Relaxed structures: GaSb/In0.125Al0.3125Ga0.5625Sb on InAs(001)

Each layer is strained to the substrate's lattice, and an alloy is one quasirandom cell.

Bulk In0.125Al0.3125Ga0.5625Sb, strained in its (001) plane (5 Al, 9 Ga, 2 In and 16 Sb atoms), relaxed in r2SCAN+rVV10:
32
Lattice="8.6069 0 0 0 8.6069 0 0 0 12.53" pbc="T T T"
Ga 4.323 0.023 0.799
Al 8.593 0.022 0.796
Ga 4.319 4.285 0.797
Ga 8.59 4.282 0.792
Sb 2.162 4.303 2.307
Sb 6.444 4.287 2.337
Sb 2.162 8.606 2.34
Sb 6.45 0.023 2.372
Al 2.173 2.169 3.886
Ga 6.434 2.175 3.889
Al 2.174 6.436 3.893
Al 6.437 6.439 3.898
Sb 8.587 2.232 5.383
Sb 0.001 6.364 5.415
Sb 4.326 2.158 5.464
Sb 4.306 6.447 5.497
Al 4.332 0.016 7.042
In 8.584 0.011 7.038
Ga 4.323 4.285 7.031
Ga 8.583 4.28 7.028
Sb 2.15 4.218 8.528
Sb 2.235 0.095 8.627
Sb 6.451 4.301 8.616
Sb 6.378 8.601 8.72
Ga 2.169 2.184 10.202
Ga 6.442 2.175 10.206
In 2.158 6.432 10.201
Ga 6.435 6.425 10.212
Sb 0.003 2.164 11.733
Sb 4.305 2.17 11.763
Sb 4.383 6.444 11.846
Sb 8.515 6.445 11.821

A superlattice of the two layers (9 Al, 37 Ga, 2 In and 48 Sb atoms), relaxed in r2SCAN:
96
Lattice="8.6069 0 0 0 8.6069 0 0 0 37.1871" pbc="T T T"
Ga 0.001 0 0.74
Ga 0.001 4.304 0.738
Ga 4.303 4.304 0.741
Ga 4.303 8.606 0.739
Sb 2.152 -0.001 2.276
Sb 2.152 4.303 2.276
Sb 6.457 4.304 2.274
Sb 6.456 8.605 2.274
Ga 2.153 2.151 3.813
Ga 6.457 2.151 3.809
Ga 2.153 6.454 3.812
Ga 6.457 6.454 3.812
Sb 0.001 2.151 5.348
Sb 4.306 2.151 5.347
Sb 0.001 6.455 5.349
Sb 4.305 6.455 5.348
Ga 0.001 -0.001 6.886
Ga 4.305 -0.001 6.885
Ga 0.001 4.303 6.885
Ga 4.305 4.303 6.884
Sb 2.153 4.302 8.421
Sb 6.456 4.302 8.421
Sb 2.153 8.606 8.422
Sb 6.456 8.606 8.422
Ga 2.154 2.151 9.958
Ga 6.457 2.151 9.958
Ga 2.154 6.454 9.958
Ga 6.456 6.454 9.958
Sb 0.002 2.152 11.494
Sb 4.305 2.151 11.495
Sb 0.002 6.453 11.493
Sb 4.305 6.454 11.494
Ga 0.001 -0.001 13.027
Ga 4.305 -0.001 13.032
Ga 0.001 4.303 13.032
Ga 4.305 4.303 13.031
Sb 2.155 4.303 14.568
Sb 6.455 4.303 14.569
Sb 2.15 8.606 14.565
Sb 6.459 8.606 14.565
Ga 2.152 2.15 16.101
Ga 6.457 2.149 16.104
Ga 2.152 6.456 16.104
Ga 6.457 6.455 16.104
Sb 4.303 2.142 17.637
Sb 0.003 2.154 17.643
Sb 0.001 6.453 17.644
Sb 4.304 6.464 17.636
Ga 4.303 4.304 19.149
Al 0.003 0 19.202
Ga 0.002 4.304 19.18
Ga 4.304 8.606 19.192
Sb 2.172 4.305 20.704
Sb 6.437 4.311 20.696
Sb 6.445 8.606 20.749
Sb 2.164 8.603 20.756
Ga 6.43 2.179 22.247
Al 2.175 2.173 22.284
Al 2.176 6.431 22.297
Al 6.432 6.435 22.295
Sb 4.334 2.16 23.85
Sb 8.578 2.234 23.763
Sb 8.605 6.361 23.81
Sb 4.306 6.447 23.897
Al 4.334 0.019 25.435
In 8.578 0.014 25.429
Ga 4.324 4.283 25.426
Ga 8.576 4.276 25.42
Sb 2.147 4.218 26.92
Sb 2.235 0.098 27.02
Sb 6.449 4.301 27.013
Sb 6.374 8.602 27.12
Ga 2.17 2.187 28.598
Ga 6.439 2.178 28.605
In 2.158 6.431 28.6
Ga 6.432 6.423 28.613
Sb 0.001 2.167 30.127
Sb 4.304 2.178 30.169
Sb 8.512 6.444 30.221
Sb 4.383 6.437 30.257
Ga 4.325 0.027 31.726
Al 8.588 0.027 31.716
Ga 8.587 4.28 31.726
Ga 4.321 4.283 31.761
Sb 2.157 0.003 33.25
Sb 6.452 0.034 33.298
Sb 2.143 4.302 33.26
Sb 6.462 4.277 33.305
Al 2.151 2.15 34.819
Al 2.152 6.458 34.817
Al 6.456 6.46 34.829
Ga 6.453 2.156 34.867
Sb 0.002 2.147 36.39
Sb 4.299 2.153 36.39
Sb 0.003 6.461 36.383
Sb 4.301 6.454 36.382
